Relaxed structures from a DFT study of interstitial O at the asymmetric 52.2° grain boundary (3 -4 0)/(2 -11 10) (Σ75) in bcc Mo

They can include metastable forms and reference structures, such as a clean host or a free molecule. Learned potentials proposed many of the starting structures, and made any amorphous part.

The boundary with its guests taken out again (Mo294), relaxed in r2SCAN:
294
Lattice="9.4523 0 -0.0093 -3.1508 15.7539 0.0109 2.8297 -1.0827 31.3381" pbc="T T T"
Mo 1.575 7.876 0.005
Mo 4.696 7.894 -0.002
Mo 0.03 5.672 0.308
Mo 3.179 5.676 0.3
Mo 6.327 5.672 0.3
Mo 1.614 3.466 0.606
Mo 4.763 3.466 0.61
Mo 7.914 3.464 0.616
Mo 0.013 1.252 0.932
Mo 3.171 1.252 0.928
Mo 6.312 1.252 0.932
Mo -1.593 14.808 1.268
Mo 1.554 14.809 1.284
Mo 4.701 14.809 1.274
Mo -0.043 12.622 1.591
Mo 3.103 12.613 1.603
Mo 6.255 12.619 1.588
Mo -1.621 10.402 1.889
Mo 1.537 10.403 1.91
Mo 4.683 10.406 1.904
Mo 0.005 8.179 2.204
Mo 3.152 8.18 2.219
Mo 6.288 8.177 2.206
Mo 1.618 5.975 2.532
Mo 4.764 5.991 2.527
Mo 7.919 5.981 2.524
Mo 0.06 3.797 2.804
Mo 3.214 3.804 2.794
Mo 6.364 3.805 2.801
Mo 1.621 1.565 3.085
Mo 4.771 1.564 3.111
Mo 7.906 1.554 3.114
Mo -0.042 15.106 3.521
Mo 3.093 15.11 3.53
Mo 6.253 15.108 3.494
Mo -1.658 12.945 3.795
Mo 1.489 12.974 3.837
Mo 4.64 12.962 3.812
Mo 3.067 10.717 4.094
Mo 6.211 10.746 4.068
Mo -0.084 10.753 4.056
Mo 7.845 8.472 4.341
Mo 1.61 8.452 4.405
Mo 4.704 8.487 4.426
Mo 0.088 6.243 4.807
Mo 3.238 6.274 4.783
Mo 6.393 6.255 4.779
Mo 1.718 4.095 5.023
Mo 4.865 4.124 5.004
Mo 8.017 4.109 5.025
Mo 0.136 1.881 5.161
Mo 3.281 1.892 5.174
Mo 6.411 1.899 5.2
Mo -1.738 15.41 5.726
Mo 4.505 15.37 5.857
Mo 1.376 15.39 6.043
Mo 2.903 13.232 6.112
Mo -0.238 13.256 6.135
Mo 6.102 13.319 6.101
Mo 1.394 11.013 6.201
Mo 4.555 11.103 6.212
Mo 7.669 11.068 6.208
Mo -0.095 8.786 6.318
Mo 6.264 8.747 6.455
Mo 3.185 8.735 6.648
Mo 4.957 6.556 7.122
Mo 8.219 1.898 7.213
Mo 0.293 4.174 7.25
Mo 3.469 4.297 7.216
Mo 1.809 6.387 7.228
Mo 8.131 6.585 7.202
Mo 1.985 1.899 7.263
Mo 5.123 2.178 7.327
Mo 6.653 4.408 7.286
Mo 1.091 8.805 8.389
Mo 7.851 9.461 8.426
Mo 5.223 10.162 8.451
Mo 2.648 11.05 8.451
Mo -0.041 11.684 8.495
Mo 6.785 12.391 8.501
Mo 4.201 13.221 8.491
Mo 1.49 13.91 8.583
Mo -1.151 14.683 8.584
Mo 5.682 15.403 8.722
Mo 6.172 0.31 8.929
Mo 3.479 1.019 9.203
Mo 0.716 1.915 9.391
Mo 7.558 2.716 9.444
Mo 2.29 4.107 9.533
Mo 4.94 3.39 9.559
Mo 9.129 4.917 9.65
Mo 6.505 5.617 9.7
Mo 3.93 6.296 9.695
Mo 1.378 6.96 10.094
Mo 8.245 7.722 10.189
Mo 5.621 8.418 10.226
Mo 3.064 9.21 10.398
Mo 0.435 10.011 10.58
Mo 7.259 10.717 10.632
Mo 4.641 11.454 10.672
Mo 2.012 12.215 10.747
Mo -0.642 12.937 10.797
Mo 6.19 13.671 10.858
Mo 3.557 14.396 10.958
Mo 0.9 15.09 11.089
Mo 1.394 0.074 11.225
Mo 8.191 0.808 11.334
Mo 5.565 1.538 11.452
Mo 2.919 2.276 11.584
Mo 9.737 3.039 11.7
Mo 7.108 3.772 11.788
Mo 4.476 4.512 11.858
Mo 1.877 5.225 11.983
Mo 8.695 5.96 12.116
Mo 6.087 6.69 12.188
Mo 3.495 7.436 12.313
Mo 0.881 8.175 12.466
Mo 7.709 8.916 12.562
Mo 5.116 9.65 12.658
Mo 2.517 10.401 12.765
Mo -0.123 11.153 12.87
Mo 6.697 11.89 12.949
Mo 4.077 12.616 13.034
Mo 1.439 13.345 13.131
Mo -1.203 14.081 13.229
Mo 5.611 14.804 13.329
Mo 6.123 -0.225 13.438
Mo 3.49 0.51 13.552
Mo 10.296 1.238 13.66
Mo 7.66 1.971 13.767
Mo 5.034 2.708 13.875
Mo 2.412 3.445 13.979
Mo 9.234 4.181 14.087
Mo 6.605 4.916 14.193
Mo 3.999 5.654 14.292
Mo 1.386 6.389 14.413
Mo 8.214 7.125 14.523
Mo 5.601 7.867 14.629
Mo 2.998 8.609 14.74
Mo 0.376 9.351 14.85
Mo 7.201 10.089 14.957
Mo 4.587 10.829 15.057
Mo 1.965 11.565 15.16
Mo -0.667 12.299 15.26
Mo 6.154 13.032 15.361
Mo 3.521 13.763 15.46
Mo 0.887 14.491 15.564
Mo 10.852 -0.534 15.661
Mo 8.214 0.195 15.777
Mo 5.58 0.924 15.881
Mo 2.947 1.655 15.98
Mo 9.768 2.387 16.081
Mo 7.135 3.122 16.182
Mo 4.514 3.858 16.285
Mo 1.899 4.597 16.385
Mo 8.724 5.335 16.491
Mo 6.103 6.078 16.602
Mo 3.5 6.819 16.712
Mo 0.887 7.562 16.818
Mo 7.715 8.298 16.928
Mo 5.102 9.033 17.049
Mo 2.495 9.771 17.148
Mo -0.133 10.506 17.255
Mo 6.688 11.241 17.362
Mo 4.067 11.979 17.467
Mo 1.441 12.716 17.574
Mo -1.196 13.449 17.681
Mo 5.61 14.177 17.79
Mo 2.978 14.912 17.903
Mo 3.489 -0.117 18.012
Mo 10.303 0.606 18.113
Mo 7.662 1.342 18.21
Mo 5.023 2.071 18.308
Mo 2.404 2.796 18.392
Mo 9.223 3.533 18.472
Mo 6.584 4.286 18.576
Mo 3.985 5.037 18.684
Mo 1.391 5.771 18.779
Mo 8.22 6.512 18.875
Mo 5.606 7.251 19.029
Mo 3.014 7.997 19.153
Mo 0.406 8.727 19.225
Mo 7.223 9.462 19.358
Mo 4.624 10.175 19.483
Mo 1.993 10.915 19.554
Mo -0.636 11.648 19.642
Mo 6.181 12.411 19.757
Mo 3.536 13.149 19.89
Mo 0.909 13.879 20.007
Mo 7.706 14.613 20.117
Mo 8.201 -0.403 20.253
Mo 5.544 0.291 20.384
Mo 2.91 1.016 20.484
Mo 9.743 1.749 20.545
Mo 7.089 2.472 20.594
Mo 4.46 3.233 20.669
Mo 1.841 3.97 20.709
Mo 8.666 4.675 20.761
Mo 6.036 5.476 20.944
Mo 3.479 6.269 21.116
Mo 0.856 6.965 21.152
Mo 7.722 7.727 21.247
Mo 5.171 8.391 21.647
Mo 2.595 9.07 21.642
Mo -0.029 9.77 21.692
Mo 6.811 10.58 21.809
Mo 4.161 11.297 21.783
Mo 1.542 11.971 21.897
Mo 8.385 12.772 21.95
Mo 5.621 13.668 22.139
Mo 2.929 14.376 22.412
Mo 3.418 -0.716 22.62
Mo 10.251 0.004 22.757
Mo 7.61 0.777 22.759
Mo 2.315 2.296 22.84
Mo 9.142 3.003 22.846
Mo 4.899 1.466 22.85
Mo 6.453 3.637 22.891
Mo 3.877 4.525 22.89
Mo 1.249 5.226 22.916
Mo 8.009 5.882 22.952
Mo 3.977 12.508 24.014
Mo 0.969 8.102 24.139
Mo 7.291 8.3 24.114
Mo 2.448 10.278 24.056
Mo 5.631 10.39 24.125
Mo 8.807 10.513 24.091
Mo 0.882 12.789 24.129
Mo 7.115 12.788 24.078
Mo 4.144 8.131 24.219
Mo 5.915 5.952 24.693
Mo 2.836 5.94 24.886
Mo 9.196 5.901 25.023
Mo 1.431 3.619 25.133
Mo 4.546 3.584 25.129
Mo 7.706 3.673 25.14
Mo 2.998 1.367 25.24
Mo 9.338 1.431 25.207
Mo 6.198 1.454 25.229
Mo 7.725 -0.704 25.299
Mo 4.596 -0.683 25.484
Mo 10.838 -0.724 25.616
Mo 2.69 12.788 26.141
Mo 5.82 12.795 26.168
Mo 8.964 12.806 26.18
Mo 1.083 10.578 26.316
Mo 4.235 10.563 26.338
Mo 7.383 10.592 26.319
Mo 9.013 8.444 26.534
Mo 2.707 8.432 26.562
Mo 5.862 8.413 26.559
Mo 4.397 6.2 26.915
Mo 7.49 6.235 26.937
Mo 1.256 6.215 27
Mo 6.034 3.969 27.247
Mo 2.89 3.941 27.273
Mo 9.185 3.934 27.286
Mo 4.461 1.725 27.529
Mo 7.611 1.713 27.504
Mo 10.758 1.742 27.547
Mo 2.848 -0.421 27.847
Mo 6.007 -0.424 27.811
Mo 9.142 -0.419 27.82
Mo 1.194 13.132 28.227
Mo 4.33 13.123 28.231
Mo 7.479 13.122 28.256
Mo 2.737 10.882 28.54
Mo 5.887 10.883 28.547
Mo 9.041 10.89 28.537
Mo 1.181 8.705 28.818
Mo 4.336 8.696 28.814
Mo 7.483 8.712 28.809
Mo 2.812 6.509 29.136
Mo 5.948 6.507 29.123
Mo 9.096 6.508 29.137
Mo 4.418 4.281 29.438
Mo 7.563 4.284 29.431
Mo 10.721 4.285 29.452
Mo 5.998 2.074 29.738
Mo 2.846 2.067 29.753
Mo 9.144 2.065 29.751
Mo 4.399 -0.122 30.067
Mo 7.547 -0.122 30.057
Mo 10.694 -0.121 30.073
Mo 2.788 13.435 30.409
Mo 5.929 13.435 30.413
Mo 9.087 13.435 30.409
Mo 1.187 11.223 30.725
Mo 4.338 11.221 30.731
Mo 7.486 11.22 30.735
Mo 2.773 9.015 31.041
Mo 5.922 9.01 31.041
Mo 9.07 9.015 31.034
Mo 1.254 6.794 31.338
